Relaxed structures from a DFT study of an O vacancy near the interface of amorphous HfO2 on amorphous InGaZnO4

They can include metastable forms and reference structures, such as a clean host or a free molecule. Learned potentials proposed many of the starting structures, and made any amorphous part.

A periodic cell (Ga20Hf40In20O159Zn20, charge +2), relaxed in r2SCAN:
259
Lattice="11 0 0 0 11 0 0 0 26.3517" pbc="T T T"
O 7.802 1.059 0.084
O 5.996 8.415 0.117
In 1.68 9.337 0.219
O 4.338 5.725 0.439
O 5.135 0.101 0.476
Ga 0.834 4.355 0.716
O 3.391 8.292 0.666
In 9.457 2.195 0.88
O 10.346 5.621 0.893
Zn 5.191 2.033 1.006
O 0.173 7.982 1.114
Zn 6.936 7.529 1.595
O 7.563 9.792 1.559
O 7.142 5.457 1.687
In 4.797 9.586 1.833
In 9.643 9.58 1.844
O 0.689 10.319 1.833
In 1.838 1.063 1.897
O 0.722 2.869 1.992
O 1.809 5.377 1.994
Zn 7.205 0.601 2.119
O 3.621 2.163 2.223
Ga 8.957 5.528 2.231
In 3.592 6.639 2.187
O 8.745 7.472 2.312
O 6.557 2.435 2.4
Ga 0.607 6.782 2.461
O 9.18 3.686 2.645
O 9.184 0.891 2.656
O 5.321 7.769 2.793
O 3.146 10.457 2.83
Zn 2.901 3.8 2.867
Zn 6.134 4.245 2.85
O 1.941 7.833 3.13
O 4.47 4.913 3.462
Ga 1.543 9.624 3.539
O 5.791 10.866 3.488
O 10.426 5.948 3.649
Zn 4.163 0.944 3.73
In 0.076 3.868 3.788
Zn 8.077 2.509 3.85
O 10.296 9.312 3.916
O 1.166 0.64 4.08
In 9.082 7.624 4.501
In 10.119 0.411 4.556
O 1.982 3.981 4.597
O 7.633 5.996 4.556
In 5.776 7.213 4.755
Ga 6.753 10.387 4.949
O 3.661 6.878 4.97
O 7.267 8.671 5.049
O 6.72 3.29 5.096
O 10.136 2.652 5.172
O 8.096 0.687 5.281
O 1.971 9.436 5.415
O 3.726 1.617 5.484
In 3.641 4.86 5.49
Ga 7.232 4.838 5.934
In 1.946 0.582 6.063
Zn 5.403 2.171 6.088
Ga 2.991 8.083 6.136
O 5.634 5.685 6.384
O 5.975 0.058 6.539
O 9.871 7.552 6.475
O 10.841 10.79 6.468
O 4.753 8.526 6.734
Zn 0.332 8.854 6.67
Ga 10.614 3.052 6.898
Ga 7.718 1.021 7.108
O 0.127 4.763 7.293
O 8.371 4.877 7.403
O 1.805 7.494 7.405
O 3.305 4.554 7.526
Ga 9.807 6.068 7.501
O 0.969 1.901 7.583
Ga 4.787 10.14 7.609
O 6.471 2.312 7.735
O 2.979 10.523 7.714
O 9.185 2.187 7.78
Zn 5.597 7.033 7.77
Zn 1.747 5.661 7.974
O 8.351 10.697 8.256
In 10.354 0.449 8.444
O 7.343 7.206 8.699
O 0.442 9.593 8.739
In 7.842 3.501 8.995
Zn 2.003 2.147 9.117
Ga 4.155 4.332 9.152
O 10.472 6.576 9.226
In 7.981 9.005 9.268
Ga 2.228 9.893 9.268
Zn 5.579 1.511 9.366
O 5.161 10.577 9.36
O 3.901 2.528 9.489
O 4.776 7.504 9.463
O 5.928 4.649 9.595
Ga 0.131 8.193 9.91
O 2.703 5.412 9.983
O 2.212 0.361 10.335
O 7.213 2.016 10.341
O 1.997 8.318 10.394
O 10.079 0.873 10.478
O 9.333 3.924 10.476
In 6.418 6.472 10.512
Ga 3.382 7.081 10.538
Ga 9.827 5.661 10.741
O 9.575 8.776 10.669
O 1.382 2.767 10.849
O 7.059 9.665 11.063
Ga 5.309 10.3 11.224
In 8.27 0.442 11.365
Zn 0.66 0.497 11.55
Ga 1.776 4.409 11.547
O 8.281 6.351 11.471
In 3.337 1.819 11.569
O 5.265 1.091 11.755
O 0.357 5.608 11.752
O 4.686 6.677 11.907
O 3.562 3.91 12.007
Zn 6.424 2.704 12.077
In 9.814 3.018 12.339
O 4.357 9.457 12.518
In 8.782 8.418 12.638
O 0.447 9.881 12.598
O 8.03 1.963 12.941
Ga 4.517 5.135 12.89
O 6.2 4.358 13.033
O 10.962 1.532 13.168
O 8.52 10.444 13.225
O 2.768 0.918 13.347
Zn 5.481 8.136 13.341
Ga 1.098 8.394 13.327
O 1.312 3.909 13.43
Zn 7.806 5.637 13.466
O 2.125 6.82 13.491
O 7.2 7.489 13.531
O 10.483 7.476 13.488
O 9.535 4.572 13.734
Zn 10.442 10.773 14.019
Hf 0.345 5.634 14.062
Zn 3.478 10.269 14.166
Hf 1.588 2.129 14.429
O 4.306 5.487 14.689
Hf 7.735 0.888 14.786
O 1.969 8.921 14.902
O 5.872 2.248 15.106
O 4.724 8.233 15.133
Hf 5.721 4.211 15.395
O 7.415 5.149 15.414
Hf 3.064 7.099 15.39
O 0.913 0.355 15.603
O 9.299 10.941 15.605
O 8.704 2.389 15.765
O 3.077 2.68 15.764
O 0.336 2.896 15.829
O 1.705 5.563 15.824
O 10.265 5.989 15.788
O 6.409 10.797 15.767
O 3.849 10.637 16.045
Hf 9.165 4.345 16.147
Hf 4.648 1.348 16.521
Hf 5.698 9.142 16.719
Hf 10.317 1.316 16.754
Hf 1.161 9.679 16.815
O 7.379 8.109 16.956
O 10.681 8.221 17.134
O 2.278 7.808 17.17
O 5.471 4.331 17.32
Hf 1.838 3.435 17.369
Hf 0.534 6.378 17.421
O 10.835 4.307 17.622
O 4.903 7.4 17.754
O 8.258 4.757 17.862
O 10.514 10.601 17.922
O 5.867 1.492 18.071
O 3.476 2.371 18.245
Hf 6.645 6.204 18.17
Hf 8.944 8.8 18.151
O 1.032 1.879 18.299
O 2.318 10.273 18.259
O 9.322 2.011 18.374
O 2.058 5.194 18.531
O 5.121 9.877 18.582
O 7.939 10.462 18.634
Hf 3.486 8.508 19.017
Hf 5.208 3.268 19.178
O 8.024 7.252 19.215
Hf 9.759 3.853 19.31
O 10.526 6.132 19.284
Hf 2.526 0.863 19.632
Hf 9.565 0.459 19.704
O 5.734 5.383 19.692
O 1.597 7.822 19.704
Hf 6.254 0.243 19.793
O 9.906 8.902 19.997
O 6.81 2.578 20.193
O 4.512 1.292 20.349
Hf 1.327 5.805 20.364
O 8.531 4.847 20.489
O 0.46 0.225 20.568
O 0.398 4.029 20.639
O 2.929 9.977 20.59
O 4.206 7.628 20.653
O 9.615 2.275 20.819
O 4.13 3.852 20.79
Hf 9.2 6.745 20.899
O 8.026 0.222 20.998
Hf 0.715 9.166 21.054
O 2.22 2.029 21.309
O 5.926 9.925 21.47
Hf 4.613 5.746 21.604
O 0.101 7.022 21.746
Hf 7.532 3.579 21.779
Hf 0.342 2.265 21.875
O 7.861 7.843 21.89
O 2.488 5.946 21.976
Hf 4.078 2.356 22.312
O 6.451 5.223 22.278
Hf 4.109 9.246 22.255
Hf 7.828 9.794 22.438
O 2.017 8.704 22.589
O 10.024 9.591 22.559
O 3.967 0.246 22.829
O 8.887 5.593 22.841
O 6.11 2.451 22.879
O 5.025 7.403 23.09
O 4.089 4.307 23.208
O 8.654 2.897 23.327
O 0.56 0.834 23.44
O 0.361 3.427 23.508
Hf 1.476 6.973 23.45
Hf 7.198 6.721 23.56
O 8.454 0.11 24.046
O 7.193 8.758 24.142
O 3.203 2.138 24.278
Hf 9.632 4.437 24.376
Hf 10.345 10.443 24.38
O 3.894 9.285 24.502
O 6.06 0.313 24.564
Hf 7.232 2.013 24.608
O 0.04 6.04 24.595
O 2.899 6.356 24.704
Hf 4.064 0.262 24.86
O 5.837 5.846 24.881
O 0.551 8.648 24.877
Hf 1.149 2.084 24.995
Hf 3.952 4.365 25.176
O 8.45 6.333 25.252
Hf 4.532 7.439 25.309
O 5.514 3.068 25.732
O 8.194 3.605 25.678
Hf 7.207 10.04 25.805
O 10.731 0.832 25.913
O 10.704 3.362 25.925
Hf 10.106 7.293 25.866
O 9.245 9.263 25.926
O 2.221 3.696 26.016
O 2.325 0.411 26.109
Zn 6.808 4.858 26.239

A periodic cell (Ga20Hf40In20O159Zn20, charge +1, net moment 1 μB), relaxed in r2SCAN:
259
Lattice="11 0 0 0 11 0 0 0 26.3517" pbc="T T T"
O 7.824 1.068 0.076
O 6.013 8.417 0.105
In 1.695 9.337 0.22
O 4.356 5.717 0.42
O 5.157 0.099 0.463
Ga 0.84 4.354 0.709
O 3.407 8.289 0.654
In 9.488 2.182 0.882
O 10.35 5.611 0.878
Zn 5.218 2.033 0.991
O 0.191 7.973 1.12
O 7.59 9.79 1.542
Zn 6.954 7.513 1.569
O 7.15 5.439 1.691
In 4.822 9.58 1.818
In 9.666 9.569 1.849
O 0.718 10.308 1.846
In 1.856 1.062 1.893
O 0.726 2.861 1.977
O 1.823 5.381 1.978
Zn 7.235 0.596 2.112
O 3.633 2.177 2.187
Ga 8.97 5.522 2.225
In 3.61 6.629 2.161
O 8.752 7.463 2.305
O 6.563 2.412 2.405
Ga 0.633 6.785 2.475
O 9.194 3.677 2.635
O 9.215 0.881 2.657
O 5.335 7.752 2.764
O 3.18 10.47 2.819
Zn 2.929 3.805 2.867
Zn 6.174 4.219 2.896
O 1.975 7.833 3.138
O 4.499 4.922 3.471
O 5.817 10.842 3.457
O 10.441 5.942 3.639
Ga 1.606 9.629 3.559
Zn 4.222 0.968 3.693
In 0.079 3.854 3.782
Zn 8.126 2.473 3.857
O 10.29 9.293 3.917
O 1.185 0.629 4.083
O 7.668 5.957 4.54
In 9.089 7.609 4.509
In 10.144 0.371 4.579
O 1.98 4.002 4.567
In 5.793 7.128 4.7
Ga 6.766 10.35 4.924
O 3.696 6.872 4.998
O 7.239 8.621 5.04
O 6.769 3.282 5.07
O 10.149 2.625 5.166
O 8.117 0.644 5.258
O 3.751 1.721 5.399
O 2.034 9.452 5.432
In 3.635 4.837 5.51
Ga 7.264 4.818 5.942
In 1.99 0.631 6.05
Zn 5.427 2.175 6.073
Ga 2.984 8.053 6.157
O 5.652 5.646 6.357
O 5.976 0.048 6.479
O 9.863 7.539 6.479
O 10.89 10.742 6.485
Zn 0.355 8.818 6.729
Ga 10.617 3.018 6.905
O 4.669 8.543 6.875
Ga 7.734 0.971 7.096
O 0.098 4.737 7.295
O 8.342 4.917 7.447
O 1.755 7.418 7.359
O 3.276 4.499 7.518
Ga 9.82 6.063 7.517
O 0.974 1.899 7.587
Ga 4.78 10.219 7.599
O 6.488 2.268 7.703
Zn 5.52 7.018 7.733
O 3.046 10.816 7.717
O 9.195 2.138 7.762
Zn 1.721 5.596 8.018
O 8.403 10.603 8.149
In 10.394 0.379 8.448
O 0.597 9.545 8.813
O 7.065 7.325 8.857
In 7.86 3.426 8.984
Zn 2.062 2.125 9.105
Ga 4.166 4.485 9.163
O 4.46 6.522 9.283
O 10.387 6.609 9.26
In 7.8 9.11 9.349
Ga 2.423 9.899 9.265
O 5.335 10.549 9.336
Zn 5.549 1.569 9.375
O 3.906 2.623 9.5
O 6.018 4.405 9.727
O 2.378 5.309 10.009
Ga 0.065 8.234 9.999
O 7.253 1.903 10.307
O 2.287 0.348 10.367
O 10.104 0.829 10.445
O 9.246 3.911 10.491
In 6.352 6.284 10.548
Ga 3.153 6.97 10.545
Ga 9.726 5.657 10.727
O 9.474 8.841 10.655
O 1.362 2.67 10.887
O 1.645 7.992 11.005
O 7.021 9.71 11.201
Ga 5.289 10.383 11.258
In 8.331 0.46 11.418
Zn 0.685 0.539 11.546
O 8.219 6.363 11.509
In 3.335 1.875 11.577
Ga 1.689 4.346 11.555
O 5.255 1.17 11.74
O 0.121 5.319 11.858
O 4.627 6.748 11.855
Zn 6.462 2.782 11.98
O 3.523 3.975 11.988
In 9.819 3.113 12.393
O 4.351 9.513 12.547
In 8.766 8.441 12.646
O 0.426 9.94 12.616
O 8.013 2.015 12.948
Ga 4.465 5.199 12.878
O 6.169 4.424 12.995
Ga 1.174 8.34 13.012
O 10.918 1.569 13.195
Zn 5.493 8.197 13.332
O 8.517 10.472 13.274
O 2.771 0.959 13.357
O 10.52 7.465 13.361
O 1.324 3.916 13.492
Zn 7.768 5.68 13.516
O 2.117 6.721 13.457
O 7.201 7.54 13.602
O 9.469 4.575 13.87
Zn 10.449 10.761 14.046
Hf 0.314 5.66 14.069
Zn 3.394 10.273 14.152
Hf 1.567 2.138 14.427
O 4.29 5.502 14.682
Hf 7.715 0.916 14.782
O 1.947 8.88 14.769
O 5.857 2.265 15.102
O 4.729 8.215 15.144
Hf 3.03 7.113 15.315
Hf 5.689 4.223 15.394
O 7.372 5.177 15.47
O 0.893 0.348 15.593
O 9.259 10.945 15.632
O 8.691 2.4 15.777
O 3.07 2.671 15.781
O 1.696 5.584 15.834
O 10.253 6.035 15.811
O 6.348 10.835 15.767
O 0.333 2.884 15.865
O 3.768 10.627 16.045
Hf 9.163 4.359 16.138
Hf 4.643 1.321 16.501
Hf 5.707 9.13 16.703
Hf 10.297 1.305 16.751
Hf 1.213 9.68 16.761
O 7.408 8.146 16.931
O 2.317 7.838 17.13
O 10.72 8.251 17.122
O 5.439 4.338 17.321
Hf 1.835 3.43 17.374
Hf 0.555 6.399 17.415
O 10.839 4.332 17.617
O 4.952 7.423 17.796
O 8.258 4.749 17.877
O 10.519 10.607 17.928
O 5.865 1.502 18.06
Hf 8.971 8.827 18.126
Hf 6.665 6.203 18.162
O 1.029 1.894 18.338
O 3.472 2.362 18.255
O 2.301 10.277 18.267
O 9.323 2.022 18.375
O 2.072 5.196 18.53
O 5.12 9.906 18.562
O 7.952 10.475 18.635
Hf 3.503 8.522 19.003
Hf 5.21 3.268 19.161
O 8.048 7.264 19.189
Hf 9.766 3.867 19.297
O 10.542 6.14 19.284
Hf 2.527 0.872 19.621
Hf 9.579 0.472 19.699
O 5.757 5.384 19.689
O 1.615 7.819 19.683
Hf 6.264 0.256 19.777
O 9.922 8.895 19.991
O 6.818 2.579 20.18
O 4.524 1.298 20.351
Hf 1.342 5.804 20.355
O 8.55 4.861 20.493
O 0.465 0.229 20.578
O 0.409 4.035 20.64
O 4.219 7.637 20.648
O 2.938 9.978 20.587
O 9.621 2.288 20.816
O 4.139 3.859 20.779
Hf 9.217 6.767 20.878
O 8.039 0.231 20.997
Hf 0.737 9.165 21.034
O 2.231 2.033 21.311
O 5.938 9.931 21.459
Hf 4.632 5.75 21.588
O 0.118 7.032 21.739
Hf 7.547 3.577 21.762
Hf 0.351 2.273 21.867
O 7.867 7.849 21.875
O 2.506 5.953 21.968
Hf 4.124 9.249 22.242
Hf 4.092 2.358 22.298
O 6.469 5.224 22.271
Hf 7.841 9.799 22.427
O 2.029 8.711 22.583
O 10.033 9.588 22.556
O 3.98 0.251 22.823
O 8.907 5.608 22.843
O 6.126 2.455 22.87
O 5.04 7.406 23.081
O 4.104 4.31 23.196
O 8.672 2.9 23.313
O 0.571 0.837 23.437
Hf 1.49 6.978 23.439
O 0.377 3.43 23.505
Hf 7.22 6.723 23.55
O 8.472 0.113 24.043
O 7.209 8.762 24.134
O 3.22 2.143 24.276
Hf 9.644 4.442 24.368
Hf 10.363 10.438 24.372
O 3.916 9.288 24.492
O 6.079 0.318 24.554
Hf 7.252 2.02 24.595
O 0.059 6.041 24.591
O 2.915 6.358 24.693
Hf 4.083 0.263 24.851
O 5.858 5.851 24.87
O 0.572 8.647 24.876
Hf 1.163 2.082 24.989
Hf 3.959 4.361 25.161
O 8.465 6.349 25.249
Hf 4.55 7.439 25.289
O 5.528 3.072 25.72
O 8.199 3.619 25.657
Hf 7.23 10.044 25.795
O 10.756 0.822 25.915
O 10.711 3.353 25.916
Hf 10.125 7.289 25.866
O 9.267 9.262 25.918
O 2.225 3.703 26.002
O 2.345 0.407 26.102
Zn 6.801 4.85 26.243

A periodic cell (Ga20Hf40In20O159Zn20), relaxed in r2SCAN:
259
Lattice="11 0 0 0 11 0 0 0 26.3517" pbc="T T T"
O 7.858 1.038 0.063
O 6.043 8.395 0.113
In 1.715 9.312 0.239
O 4.367 5.712 0.445
O 5.152 0.095 0.483
Ga 0.876 4.338 0.725
O 3.431 8.272 0.681
In 9.512 2.176 0.875
O 10.374 5.6 0.891
Zn 5.226 2.032 1.012
O 0.201 7.97 1.12
O 7.61 9.783 1.54
Zn 6.966 7.514 1.611
O 7.171 5.438 1.696
In 4.822 9.58 1.84
In 9.691 9.588 1.845
In 1.887 1.031 1.927
O 0.751 10.294 1.861
O 0.776 2.854 2.01
O 1.831 5.376 1.996
Zn 7.262 0.615 2.065
O 3.652 2.151 2.215
Ga 8.986 5.527 2.233
In 3.623 6.614 2.206
O 8.782 7.476 2.296
O 6.619 2.45 2.371
Ga 0.64 6.783 2.473
O 9.269 0.842 2.592
O 9.216 3.673 2.642
O 5.344 7.763 2.803
Zn 2.921 3.767 2.915
Zn 6.17 4.246 2.922
O 3.196 10.421 2.913
O 1.971 7.834 3.143
O 5.841 10.887 3.392
O 4.471 4.915 3.459
O 10.44 5.956 3.641
Ga 1.579 9.602 3.632
Zn 4.227 0.946 3.74
In 0.097 3.891 3.789
Zn 8.095 2.524 3.867
O 10.322 9.334 3.93
O 1.233 0.604 4.109
In 10.164 0.456 4.53
O 7.648 6.059 4.536
In 9.104 7.647 4.501
O 1.979 4.029 4.615
In 5.754 7.287 4.793
Ga 6.827 10.452 4.853
O 6.714 3.374 5.031
O 3.626 6.875 5.021
O 7.288 8.725 5.01
O 8.138 0.78 5.195
O 10.168 2.677 5.168
O 3.725 1.785 5.385
In 3.682 4.842 5.521
O 1.891 9.334 5.563
Ga 7.249 4.896 5.91
In 1.978 0.729 6.102
Zn 5.381 2.258 6.111
O 5.963 0.176 6.328
O 5.637 5.719 6.325
Ga 2.949 8.001 6.265
O 9.961 7.577 6.441
O 10.882 10.932 6.448
O 4.709 8.575 6.742
Zn 0.231 9.007 6.719
Ga 10.574 3.09 6.919
Ga 7.727 1.074 7.073
O 10.998 4.821 7.323
O 8.306 4.979 7.412
O 3.411 4.38 7.526
Ga 4.808 10.281 7.455
O 0.991 2.034 7.614
Ga 9.726 6.184 7.582
O 6.466 2.341 7.705
Zn 5.547 7.048 7.743
O 2.038 7.228 7.695
O 3.077 10.854 7.693
O 9.16 2.236 7.767
Zn 1.728 5.269 7.95
O 8.425 10.675 8.064
In 10.384 0.487 8.43
O 7.154 7.404 8.714
O 0.512 9.625 8.728
In 7.763 3.55 8.998
Zn 2.12 2.159 9.144
O 5.611 10.541 9.07
Ga 4.212 4.575 9.264
O 4.456 6.593 9.277
O 10.128 6.819 9.3
In 7.414 9.348 9.253
Ga 2.511 9.869 9.291
Zn 5.555 1.465 9.424
O 3.989 2.654 9.581
Ga 2.737 7.392 9.578
O 6.047 4.57 9.875
O 2.359 5.373 9.888
Ga 10.767 8.501 10.002
O 2.319 0.395 10.311
O 7.29 1.898 10.273
O 10.248 1.022 10.412
O 9.196 3.996 10.461
In 6.287 6.655 10.556
Ga 9.674 5.739 10.745
O 9.2 9.284 10.668
O 1.423 2.758 10.922
O 1.234 7.872 10.916
O 6.543 8.882 11.114
In 8.532 0.59 11.368
Ga 1.749 4.492 11.484
Zn 0.796 0.609 11.55
In 3.406 1.897 11.601
O 8.193 6.434 11.577
O 5.329 1.121 11.761
Zn 6.557 2.828 11.927
O 0.061 5.241 11.858
O 3.509 4.025 12.019
Ga 5.732 10.319 11.996
O 4.933 6.759 12.133
In 9.95 3.223 12.345
In 8.523 8.403 12.524
O 0.364 9.931 12.502
Ga 1.063 8.252 12.823
O 8.131 2.068 12.902
Ga 4.568 5.181 12.872
O 7.478 10.544 12.895
O 4.457 9.551 12.979
O 10.872 1.543 13.149
O 6.207 4.289 13.171
O 2.669 1.016 13.34
O 10.389 7.485 13.304
O 2.018 6.706 13.404
O 1.213 3.931 13.57
Zn 7.758 5.698 13.623
Zn 5.493 7.998 13.562
O 9.429 4.564 13.922
O 7.309 7.569 13.907
Zn 10.547 10.69 13.992
Hf 0.229 5.714 14.086
Zn 3.252 10.323 14.217
Hf 1.459 2.173 14.448
Hf 7.395 0.957 14.626
O 4.263 5.46 14.709
O 1.871 8.853 14.728
O 5.648 2.205 15.089
Hf 2.976 7.109 15.241
O 9.031 10.883 15.171
Hf 5.662 4.192 15.409
O 4.727 8.127 15.374
O 0.72 0.294 15.526
O 7.354 5.137 15.608
O 8.421 2.322 15.738
O 1.645 5.643 15.793
O 6.135 10.798 15.782
O 2.902 2.602 15.863
O 0.098 2.752 15.919
O 10.201 5.986 15.879
O 3.378 10.687 16.127
Hf 9.181 4.25 16.156
Hf 9.996 1.123 16.522
Hf 4.536 1.227 16.562
Hf 1.318 9.689 16.729
Hf 5.841 9.007 16.799
O 7.506 7.992 16.949
O 2.398 7.818 17.132
O 10.8 8.221 17.131
O 5.418 4.264 17.36
Hf 0.595 6.373 17.421
Hf 1.77 3.314 17.492
O 10.888 4.307 17.635
O 10.457 10.57 17.77
O 8.315 4.608 17.934
O 5.09 7.385 17.964
O 5.869 1.454 18.062
Hf 9.038 8.71 18.145
Hf 6.736 6.083 18.174
O 9.347 1.944 18.269
O 3.48 2.247 18.279
O 2.225 10.223 18.38
O 2.111 5.114 18.546
O 5.094 9.907 18.542
O 7.952 10.362 18.541
O 1.034 1.948 18.671
Hf 3.544 8.472 19.029
Hf 5.223 3.194 19.171
O 8.116 7.158 19.224
Hf 9.818 3.747 19.28
O 10.587 6.111 19.308
Hf 9.677 0.387 19.619
Hf 2.561 0.812 19.697
O 5.839 5.271 19.728
O 1.671 7.747 19.703
Hf 6.312 0.224 19.755
O 9.989 8.943 19.962
O 6.846 2.489 20.183
O 4.563 1.25 20.39
Hf 1.379 5.742 20.365
O 8.63 4.747 20.526
O 0.514 0.149 20.612
O 2.998 9.904 20.632
O 9.691 2.171 20.742
O 0.412 4.011 20.712
O 4.261 7.576 20.681
O 4.153 3.808 20.797
O 8.116 0.133 20.905
Hf 9.258 6.649 20.918
Hf 0.795 9.104 21.042
O 2.265 1.975 21.389
O 5.987 9.901 21.459
Hf 4.665 5.697 21.6
O 0.155 7.001 21.75
Hf 7.535 3.533 21.75
Hf 0.37 2.217 21.865
O 7.919 7.801 21.87
O 2.538 5.903 21.986
Hf 4.119 2.312 22.328
O 6.506 5.188 22.297
Hf 4.181 9.205 22.269
Hf 7.904 9.755 22.392
O 2.076 8.663 22.611
O 10.073 9.536 22.57
O 4.023 0.206 22.849
O 6.154 2.404 22.885
O 8.948 5.601 22.858
O 5.089 7.369 23.108
O 4.147 4.27 23.22
O 8.707 2.873 23.267
Hf 1.526 6.937 23.449
O 0.605 0.799 23.452
O 0.394 3.38 23.518
Hf 7.242 6.707 23.568
O 8.503 0.103 24.009
O 7.255 8.745 24.12
O 3.252 2.102 24.302
Hf 9.688 4.403 24.35
Hf 10.391 10.407 24.371
O 3.949 9.25 24.52
O 6.106 0.288 24.58
Hf 7.3 1.97 24.58
O 0.086 6.008 24.603
O 2.947 6.323 24.704
Hf 4.108 0.226 24.879
O 5.888 5.821 24.899
O 0.598 8.62 24.888
Hf 1.193 2.052 25.004
Hf 3.998 4.339 25.185
O 8.483 6.328 25.26
Hf 4.574 7.404 25.326
O 8.241 3.579 25.63
O 5.565 3.058 25.74
Hf 7.259 10.006 25.794
O 10.773 0.805 25.915
O 10.749 3.342 25.934
Hf 10.145 7.265 25.869
O 9.289 9.246 25.912
O 2.259 3.678 26.017
O 2.364 0.377 26.122
Zn 6.852 4.81 26.254
